Relaxed structures: Fm-3m NbN(100) on P31c Si3N4(10-10)

9 cells of NbN(100) on 2 of Si3N4(10-10), with [02-1] along [1-213]; the film is strained by +2.6% and −2.9% in the plane and +0.3% along its normal. The learned potential PET-MAD placed the film on the substrate, for up to three pairs of terminations. DFT then relaxed up to 6 Å on each side of the interface, with the rest of the substrate held and the rest of the film rigid, and the same atoms of each slab alone.

The interface (150 N, 54 Nb and 72 Si atoms), relaxed in r2SCAN+rVV10:
276
Lattice="5.6136 7.7442 0 -5.6136 7.7442 0 0 0 46.08" pbc="T T F"
Si -0.043 0.753 6.988
Si -0.043 8.497 6.988
N -4.016 8.797 7.13
N 1.598 8.797 7.13
N 2.188 3.832 7.265
N 2.188 11.576 7.265
N 0.08 6.882 7.479
N -1.338 9.376 7.46
N 4.275 9.376 7.46
N 0.08 14.626 7.479
Si -2.974 10.081 7.612
Si 2.639 10.081 7.612
N -2.663 6.314 7.836
N 2.951 6.314 7.836
Si -3.933 7.311 8.09
Si 1.681 7.311 8.09
Si -2.955 4.718 8.58
Si 2.658 4.718 8.58
Si -1.159 6.425 8.599
Si 4.455 6.425 8.599
N -1.267 4.861 9.275
Si -1.208 9.325 9.278
Si 4.406 9.325 9.278
N -1.267 12.605 9.275
N -2.721 10.049 9.429
N 2.893 10.049 9.429
N 0.167 2.43 9.767
N -4.028 7.73 9.76
N -1.152 7.704 9.773
N 1.585 7.73 9.76
N 4.462 7.704 9.773
N 0.167 10.174 9.767
N 1.467 4.974 9.893
N 1.467 12.718 9.893
Si -0.031 4.106 10.205
Si -0.031 11.85 10.205
Si -4.014 9.356 10.291
Si 1.6 9.355 10.291
Si -3.997 6.413 10.843
Si 1.617 6.413 10.843
Si -1.172 7.4 11.446
Si 4.442 7.4 11.446
N -2.595 6.502 11.842
N 3.018 6.502 11.842
N -0.316 3.872 11.937
N 0.223 6.506 11.865
N -0.316 11.616 11.937
N 0.223 14.25 11.865
N -4.083 9.431 12.012
N 1.53 9.431 12.012
N -1.277 8.902 12.317
N 4.337 8.902 12.317
Si -0.001 2.301 12.588
Si -0.001 10.045 12.588
Si -0.001 5.221 12.972
Si -0.001 12.966 12.972
Si -2.808 9.093 13.137
Si 2.806 9.093 13.137
Si -2.808 6.173 13.521
Si 2.806 6.173 13.521
N 1.53 5.03 13.792
N 1.53 12.774 13.792
N -1.277 5.559 14.097
N -1.277 13.303 14.097
N -3.123 7.744 14.172
N 2.491 7.744 14.172
N 0.218 2.664 14.274
N -2.589 10.372 14.295
N 0.218 10.409 14.274
N 3.025 10.372 14.295
Si 1.64 3.558 14.708
Si 1.64 11.303 14.708
Si -1.166 2.557 15.287
Si -1.166 10.301 15.287
Si -1.166 5.501 15.83
Si -1.166 13.245 15.83
Si -2.808 7.966 15.858
Si 2.806 7.966 15.858
N -1.277 8.772 16.103
N 4.337 8.772 16.103
N -1.163 3.872 16.408
N 1.644 3.872 16.408
N -2.589 6.324 16.387
N 0.218 6.324 16.429
N 3.025 6.324 16.387
N -1.163 11.616 16.408
N 1.644 11.616 16.408
N 0.218 14.068 16.429
N -4.083 8.772 16.713
N 1.53 8.772 16.713
Si -0.001 0.222 16.958
Si -3.973 5.501 16.986
Si 1.64 5.501 16.986
Si -0.001 7.966 16.958
Si 1.64 2.557 17.529
Si 1.64 10.301 17.529
Si -1.166 3.558 18.108
Si -1.166 11.303 18.108
N 0.218 2.628 18.521
N -2.589 10.409 18.542
N 0.218 10.372 18.521
N 3.024 10.409 18.542
N -0.316 7.744 18.644
N 5.298 7.744 18.644
N 1.53 5.559 18.719
N 1.53 13.303 18.719
N -1.277 5.03 19.024
N -1.277 12.774 19.024
Si -0.001 6.173 19.295
Si -0.001 13.917 19.295
Si -0.001 1.349 19.678
Si -0.001 9.093 19.678
Si -2.808 5.221 19.844
Si 2.806 5.221 19.844
Si -2.808 10.045 20.228
Si 2.806 10.045 20.228
N -4.083 8.902 20.499
N 1.53 8.902 20.499
N 4.36 9.448 20.834
N -1.276 9.451 20.792
N 2.485 3.875 20.899
N 2.532 11.624 20.906
N -2.583 6.509 20.981
N 0.215 6.517 20.979
N 3.023 6.501 20.979
N 0.221 14.252 20.979
Si -3.976 7.414 21.412
Si 1.635 7.423 21.388
Si 4.437 6.399 21.969
Si -1.177 6.451 21.989
Si -1.172 9.419 22.516
Si -2.765 4.12 22.602
Si 2.754 4.09 22.606
Si 4.418 9.342 22.572
N -1.308 12.654 22.855
N -1.305 5 22.956
N -3.966 7.71 23.108
N 4.428 7.686 23.082
N -1.173 7.798 23.059
N 1.63 7.768 23.059
N -2.625 10.186 23.096
N 3.012 10.202 23.084
N 0.199 10.274 23.102
N 0.086 2.298 23.496
N 1.528 4.855 23.536
N 1.588 12.668 23.484
Si 1.6 9.402 23.602
Si -3.974 9.326 23.682
Si 0.018 11.909 23.722
Si 1.637 6.443 24.188
Si -0.137 4.702 24.256
Si -3.963 6.458 24.314
Si 4.455 7.241 24.749
Si -1.102 7.407 24.732
N 0.125 6.311 24.959
N 0.221 14.163 25.23
Si -0.219 2.227 25.276
N 2.868 6.75 25.316
N -2.67 6.965 25.419
N 1.537 9.399 25.35
N -0.225 11.661 25.396
N -4.115 9.4 25.463
N -0.624 3.801 25.645
N 4.304 8.696 25.692
N -1.087 8.873 25.667
Si 0.074 10.123 25.994
Si 2.622 8.313 26.095
Si -2.753 8.613 26.145
Nb 0.277 12.986 26.994
N 2.104 8.063 27.717
N 0.105 10.457 27.711
N 2.283 12.337 27.729
N -2.512 8.83 27.829
N 1.301 3.793 27.934
Nb -0.888 4.199 27.889
N -0.441 6.221 27.893
N -4.783 7.125 27.932
N -1.53 13.109 27.853
N -1.169 2.032 28.079
Nb 1.897 5.828 28.109
Nb -2.698 6.517 28.078
Nb -0.335 8.282 28.119
Nb 0.967 1.69 28.204
Nb 4.357 7.559 28.172
Nb 2.327 10.317 28.18
Nb -2.162 11.082 28.182
Nb -2.917 4.512 30.007
Nb 2.077 7.909 30.042
Nb 0.288 10.514 30.036
Nb 1.478 3.574 30.132
Nb -0.336 6.282 30.096
Nb -4.835 6.989 30.118
Nb -2.179 8.787 30.068
Nb -1.586 13.138 30.091
Nb -0.849 1.965 30.184
N -0.724 4.137 30.169
N 1.782 5.741 30.246
N -2.615 6.657 30.209
N 0.527 12.635 30.239
N 4.237 7.571 30.295
N -0.04 8.417 30.296
N -4.335 9.127 30.302
N 2.497 10.081 30.258
N -1.913 10.95 30.266
N -2.974 4.533 32.279
N 3.887 5.392 32.321
N -0.491 6.263 32.328
N -4.862 7.104 32.333
N 2.003 7.985 32.282
N -2.327 8.818 32.3
N 0.168 10.544 32.288
N -1.083 1.956 32.379
N 1.394 3.683 32.357
Nb 1.088 1.525 32.508
Nb -0.824 4.135 32.511
Nb 1.688 5.847 32.508
Nb -2.702 6.685 32.515
Nb 4.149 7.558 32.534
Nb -0.189 8.411 32.532
Nb 2.325 10.137 32.505
Nb -2.046 10.983 32.495
Nb 0.434 12.693 32.508
Nb -0.749 1.793 34.59
Nb 1.745 3.514 34.59
N -0.438 3.945 34.59
Nb -2.621 4.375 34.59
N 2.057 5.666 34.59
Nb -0.126 6.096 34.59
N -2.309 6.526 34.59
Nb -4.492 6.956 34.59
N 4.552 7.386 34.59
Nb 2.369 7.817 34.59
N 0.186 8.247 34.59
Nb -1.997 8.677 34.59
N -4.18 9.107 34.59
N 2.681 9.968 34.59
Nb 0.498 10.398 34.59
N -1.685 10.828 34.59
N 0.81 12.549 34.59
Nb -1.373 12.979 34.59
N -0.749 1.793 36.755
N 1.746 3.513 36.755
N -2.62 4.374 36.755
N -0.125 6.095 36.755
N -4.491 6.955 36.755
N 2.37 7.816 36.755
N -1.996 8.676 36.755
N 0.499 10.397 36.755
N -1.372 12.979 36.755
Nb -0.435 3.945 36.946
Nb 2.06 5.666 36.946
Nb -2.307 6.526 36.946
Nb 4.555 7.387 36.946
Nb 0.188 8.247 36.946
Nb -4.178 9.108 36.946
Nb 2.683 9.968 36.946
Nb -1.683 10.828 36.946
Nb 0.812 12.549 36.946
Nb -0.738 1.795 38.869
Nb 1.757 3.516 38.869
Nb -2.609 4.377 38.869
Nb -0.114 6.098 38.869
Nb -4.48 6.958 38.869
Nb 2.381 7.819 38.869
Nb -1.985 8.679 38.869
Nb 0.509 10.4 38.869
Nb -1.362 12.981 38.869
N -0.426 3.946 39.142
N 2.069 5.667 39.142
N -2.297 6.527 39.142
N 4.564 7.388 39.142
N 0.198 8.248 39.142
N -4.168 9.109 39.142
N 2.693 9.969 39.142
N -1.673 10.83 39.142
N 0.822 12.551 39.142

The strained slab of Fm-3m NbN(100) alone (54 N and 54 Nb atoms), relaxed in r2SCAN+rVV10:
108
Lattice="5.6136 7.7442 0 -5.6136 7.7442 0 0 0 25.6" pbc="T T F"
N 1.238 3.709 7.097
N 3.733 5.444 7.136
N -5.02 7.17 7.093
N 1.862 8.009 7.135
N -2.497 8.879 7.126
N -0.006 10.625 7.144
N -1.241 2.013 7.151
N -3.111 4.565 7.176
N -0.636 6.331 7.162
Nb 0.936 1.554 7.453
Nb -0.913 4.177 7.48
Nb 1.542 5.859 7.467
Nb -2.877 6.736 7.468
Nb 4.029 7.601 7.472
Nb -0.324 8.486 7.476
Nb 2.174 10.153 7.475
Nb -2.245 11.052 7.466
Nb 0.303 12.773 7.471
Nb -1.202 1.886 9.434
Nb 1.409 3.67 9.398
Nb -2.907 4.58 9.435
Nb -0.528 6.175 9.44
Nb -4.847 7.086 9.395
Nb 2.047 8.005 9.424
Nb -2.338 8.859 9.412
Nb 0.101 10.505 9.424
Nb -1.717 13.106 9.416
N 1.029 1.516 9.539
N -0.768 4.002 9.581
N 1.689 5.84 9.558
N -2.674 6.729 9.583
N 4.206 7.479 9.581
N -0.17 8.331 9.569
N 2.273 10.186 9.582
N -2.049 10.985 9.594
N 0.477 12.661 9.567
N 1.258 3.7 11.634
N -4.979 7.156 11.633
N 1.886 7.998 11.65
N -1.243 1.982 11.66
N -3.097 4.562 11.66
N 3.761 5.418 11.653
N -0.617 6.297 11.663
N -2.477 8.869 11.651
N 0 10.608 11.652
Nb 0.928 1.565 11.825
Nb -0.933 4.147 11.826
Nb 1.551 5.853 11.821
Nb -2.825 6.735 11.841
Nb 4.046 7.582 11.832
Nb -0.307 8.466 11.826
Nb 2.157 10.166 11.836
Nb -2.209 11.031 11.848
Nb 0.32 12.765 11.825
Nb -0.888 1.825 13.908
Nb 1.607 3.545 13.908
N -0.577 3.976 13.908
Nb -2.76 4.406 13.908
N 1.918 5.697 13.908
Nb -0.265 6.127 13.908
N -2.448 6.557 13.908
Nb -4.631 6.987 13.908
N 4.413 7.418 13.908
Nb 2.23 7.848 13.908
N 0.047 8.278 13.908
Nb -2.136 8.708 13.908
N -4.319 9.139 13.908
N 2.542 9.999 13.908
Nb 0.359 10.429 13.908
N -1.824 10.859 13.908
N 0.671 12.58 13.908
Nb -1.512 13.011 13.908
N -0.887 1.824 16.073
N 1.607 3.545 16.073
N -2.759 4.405 16.073
N -0.264 6.126 16.073
N -4.63 6.986 16.073
N 2.231 7.847 16.073
N -2.135 8.707 16.073
N 0.36 10.428 16.073
N -1.511 13.01 16.073
Nb -0.574 3.976 16.264
Nb 1.921 5.697 16.264
Nb -2.445 6.557 16.264
Nb 4.416 7.418 16.264
Nb 0.05 8.278 16.264
Nb -4.317 9.139 16.264
Nb 2.545 9.999 16.264
Nb -1.822 10.86 16.264
Nb 0.673 12.58 16.264
Nb -0.877 1.826 18.188
Nb 1.618 3.547 18.188
Nb -2.748 4.408 18.188
Nb -0.253 6.129 18.188
Nb -4.619 6.989 18.188
Nb 2.242 7.85 18.188
Nb -2.124 8.71 18.188
Nb 0.37 10.431 18.188
Nb -1.501 13.012 18.188
N -0.565 3.977 18.461
N 1.93 5.698 18.461
N -2.436 6.559 18.461
N 4.425 7.419 18.461
N 0.059 8.279 18.461
N -4.307 9.14 18.461
N 2.554 10 18.461
N -1.812 10.861 18.461
N 0.683 12.582 18.461

The interface (150 N, 54 Nb and 72 Si atoms), relaxed in r2SCAN+rVV10:
276
Lattice="5.6136 7.7442 0 -5.6136 7.7442 0 0 0 48" pbc="T T F"
N 0.843 6.242 7.312
N 0.843 13.987 7.312
N -4.096 9.035 7.495
N 1.518 9.035 7.495
N -2.829 3.973 7.893
N 2.784 3.973 7.893
Si -4.936 7.752 8.003
Si 0.678 7.752 8.003
Si -3.775 5.329 8.195
Si 1.839 5.329 8.195
Si 1.753 2.566 8.504
Si 1.753 10.31 8.504
Si -1.454 3.574 9.162
Si -1.454 11.318 9.162
N 0.137 2.799 9.4
N 0.137 10.543 9.4
N -0.168 7.744 9.546
N 5.445 7.744 9.546
N -2.599 10.151 9.702
N 3.015 10.151 9.702
N 1.544 5.553 9.869
N 1.544 13.297 9.869
N -1.34 5.07 10.067
N -1.34 12.814 10.067
Si -0.017 6.179 10.323
Si -0.017 13.924 10.323
Si -0.034 1.431 10.59
Si -0.034 9.175 10.59
Si -2.817 5.232 10.986
Si 2.796 5.232 10.986
Si -2.828 9.982 11.352
Si 2.785 9.982 11.352
N -4.171 8.925 11.564
N 1.443 8.925 11.564
N -1.266 9.395 11.851
N 4.348 9.395 11.851
N 2.494 3.848 11.956
N 0.181 6.541 12.01
N 2.494 11.592 11.956
N 0.181 14.285 12.01
N -2.62 6.516 12.105
N 2.994 6.516 12.105
Si -4.027 7.454 12.467
Si 1.587 7.454 12.467
Si -1.166 6.429 13.052
Si 4.447 6.429 13.052
Si -1.166 1.629 13.595
Si -2.808 4.094 13.624
Si 2.806 4.094 13.624
Si -1.166 9.373 13.595
N -1.277 4.9 13.868
N -1.277 12.644 13.868
N 0.218 2.452 14.194
N -3.97 7.744 14.173
N -1.163 7.744 14.173
N 1.644 7.744 14.173
N 4.45 7.744 14.173
N -2.589 10.196 14.152
N 0.218 10.196 14.194
N 3.024 10.196 14.152
N 1.53 4.9 14.479
N 1.53 12.644 14.479
Si -0.001 4.094 14.723
Si -0.001 11.838 14.723
Si -3.973 9.373 14.752
Si 1.64 9.373 14.752
Si -3.973 6.429 15.295
Si 1.64 6.429 15.295
Si -1.166 7.431 15.873
Si 4.447 7.431 15.873
N -2.589 6.536 16.307
N 0.218 6.5 16.286
N 3.024 6.536 16.307
N 0.218 14.244 16.286
N -0.316 3.872 16.409
N -0.316 11.616 16.409
N -4.083 9.431 16.484
N 1.53 9.431 16.484
N -1.277 8.902 16.789
N 4.337 8.902 16.789
Si -0.001 2.301 17.06
Si -0.001 10.045 17.06
Si -0.001 5.221 17.444
Si -0.001 12.966 17.444
Si -2.808 9.093 17.61
Si 2.806 9.093 17.61
Si -2.808 6.173 17.994
Si 2.806 6.173 17.994
N 1.53 5.03 18.264
N 1.53 12.774 18.264
N -1.277 5.559 18.569
N -3.123 7.744 18.645
N 2.491 7.744 18.645
N -1.277 13.303 18.569
N 0.218 2.664 18.746
N 0.218 10.409 18.746
N -2.589 10.372 18.767
N 3.025 10.372 18.767
Si 1.64 3.558 19.18
Si 1.64 11.303 19.18
Si -1.166 2.557 19.759
Si -1.166 10.301 19.759
Si -1.166 5.501 20.302
Si -2.808 7.966 20.331
Si 2.806 7.966 20.331
Si -1.166 13.245 20.302
N -1.277 8.772 20.575
N 4.337 8.772 20.575
N -1.163 3.872 20.88
N 1.644 3.872 20.88
N -2.589 6.324 20.859
N 0.218 6.324 20.901
N 3.025 6.324 20.859
N -1.163 11.616 20.88
N 1.644 11.616 20.88
N 0.218 14.068 20.901
N -4.083 8.772 21.185
N 1.53 8.772 21.185
Si -0.001 0.222 21.43
Si -0.001 7.966 21.43
Si -3.973 5.501 21.458
Si 1.64 5.501 21.458
Si 1.614 2.564 21.973
Si 1.627 10.307 22.011
Si -1.215 3.608 22.607
Si -1.199 11.278 22.571
N 0.181 2.642 22.942
N -2.645 10.426 23
N 0.202 10.369 22.999
N -0.299 7.748 23.149
N 5.306 7.7 23.083
N 2.983 10.437 23.062
N 1.516 5.589 23.203
N 1.568 13.247 23.189
N -1.325 12.763 23.436
N -1.305 5.06 23.576
Si 0.003 13.831 23.648
Si 0 6.186 23.858
Si -0.018 1.341 24.03
Si 0.015 9.098 24.182
Si 2.808 5.328 24.325
Si -2.835 5.233 24.463
Si -2.91 10.143 24.671
Si 2.765 10.053 24.76
N -4.157 8.939 24.957
N 1.487 8.925 25.111
N 4.354 9.391 25.152
N -1.343 9.553 25.191
N 0.261 14.028 25.297
N 2.42 3.974 25.359
N 3.096 6.601 25.493
N 2.606 11.599 25.528
N 0.196 6.482 25.565
N -2.687 6.602 25.628
Si -4.207 7.43 25.833
Si 1.642 7.412 26.195
Si 4.59 6.353 26.404
Si -1.2 6.494 26.626
Si -0.876 1.439 26.767
Si -1.522 9.318 26.834
Si 2.804 4.143 27.053
N -5.545 7.792 27.188
Si -2.733 3.869 27.306
N -1.313 12.743 27.349
N -0.998 7.953 27.541
N -2.735 10.216 27.483
N -1.552 5.163 27.679
N 3.717 10.074 27.657
N 1.953 4.698 28.493
Nb 1.888 6.835 29.343
N 3.922 7.318 29.294
Nb -1.423 12.887 29.421
N -0.202 6.472 29.548
N 1.469 9.032 29.514
N -0.898 10.786 29.548
N 0.858 13.392 29.466
N 0.271 2.155 29.63
Nb 0.028 4.343 29.552
Nb -2.305 6.091 29.628
Nb -5.228 7.665 29.615
Nb -0.651 8.525 29.643
Nb -3.103 10.412 29.58
Nb 1.201 11.362 29.56
N -2.863 8.161 29.727
Nb 3.605 9.472 29.7
N -2.228 3.88 29.87
Nb 2.176 4.768 31.594
Nb 4.037 7.355 31.563
N -0.086 4.35 31.717
Nb -0.436 6.51 31.672
N 1.829 6.899 31.671
Nb 1.662 9.044 31.658
Nb -1.077 10.74 31.713
N -1.279 12.922 31.728
Nb 0.86 13.322 31.681
Nb 0.414 2.28 31.817
N -2.601 5.92 31.773
N -4.967 7.779 31.804
N -0.54 8.676 31.814
N -3.138 10.278 31.811
N 1.101 11.13 31.778
Nb -2.366 3.756 31.92
Nb -2.729 8.089 31.882
N 3.855 9.462 31.873
N 2.311 4.813 33.85
N -0.287 6.399 33.914
N 3.884 7.341 33.858
N 1.371 8.956 33.913
N 1.099 13.285 33.938
N 0.172 2.034 33.996
N -2.076 3.975 34.043
Nb 0.162 4.231 33.973
Nb -2.402 6.187 33.953
Nb 1.767 6.853 34.038
Nb -5.201 7.583 34.006
N -3.058 8.25 34.035
Nb -0.815 8.58 33.971
Nb 3.525 9.487 34.026
Nb -3.263 10.428 34.017
N -0.956 10.788 33.973
Nb 1.351 11.115 34.007
Nb -1.107 13.028 34.012
Nb 0.294 2.166 36.153
Nb -2.2 3.887 36.153
N -0.017 4.317 36.153
Nb 2.166 4.748 36.153
N -2.512 6.038 36.153
Nb -0.329 6.469 36.153
N 1.854 6.899 36.153
Nb 4.037 7.329 36.153
N -5.007 7.759 36.153
Nb -2.824 8.19 36.153
N -0.641 8.62 36.153
Nb 1.542 9.05 36.153
N 3.725 9.48 36.153
N -3.136 10.341 36.153
Nb -0.953 10.771 36.153
N 1.23 11.201 36.153
N -1.265 12.922 36.153
Nb 0.918 13.352 36.153
N 0.294 2.165 38.318
N -2.201 3.886 38.318
N 2.165 4.747 38.318
N -0.33 6.468 38.318
N 4.036 7.328 38.318
N -2.825 8.189 38.318
N 1.541 9.049 38.318
N -0.954 10.77 38.318
N 0.917 13.351 38.318
Nb -0.02 4.318 38.509
Nb -2.515 6.039 38.509
Nb 1.852 6.899 38.509
Nb -5.01 7.759 38.509
Nb -0.643 8.62 38.509
Nb 3.723 9.48 38.509
Nb -3.138 10.341 38.509
Nb 1.228 11.201 38.509
Nb -1.267 12.922 38.509
Nb 0.283 2.168 40.433
Nb -2.212 3.889 40.433
Nb 2.154 4.75 40.433
Nb -0.341 6.47 40.433
Nb 4.025 7.331 40.433
Nb -2.836 8.191 40.433
Nb 1.53 9.052 40.433
Nb -0.964 10.773 40.433
Nb 0.907 13.354 40.433
N -0.029 4.319 40.706
N -2.524 6.04 40.706
N 1.842 6.9 40.706
N -5.019 7.761 40.706
N -0.653 8.621 40.706
N 3.713 9.482 40.706
N -3.148 10.342 40.706
N 1.218 11.203 40.706
N -1.277 12.924 40.706
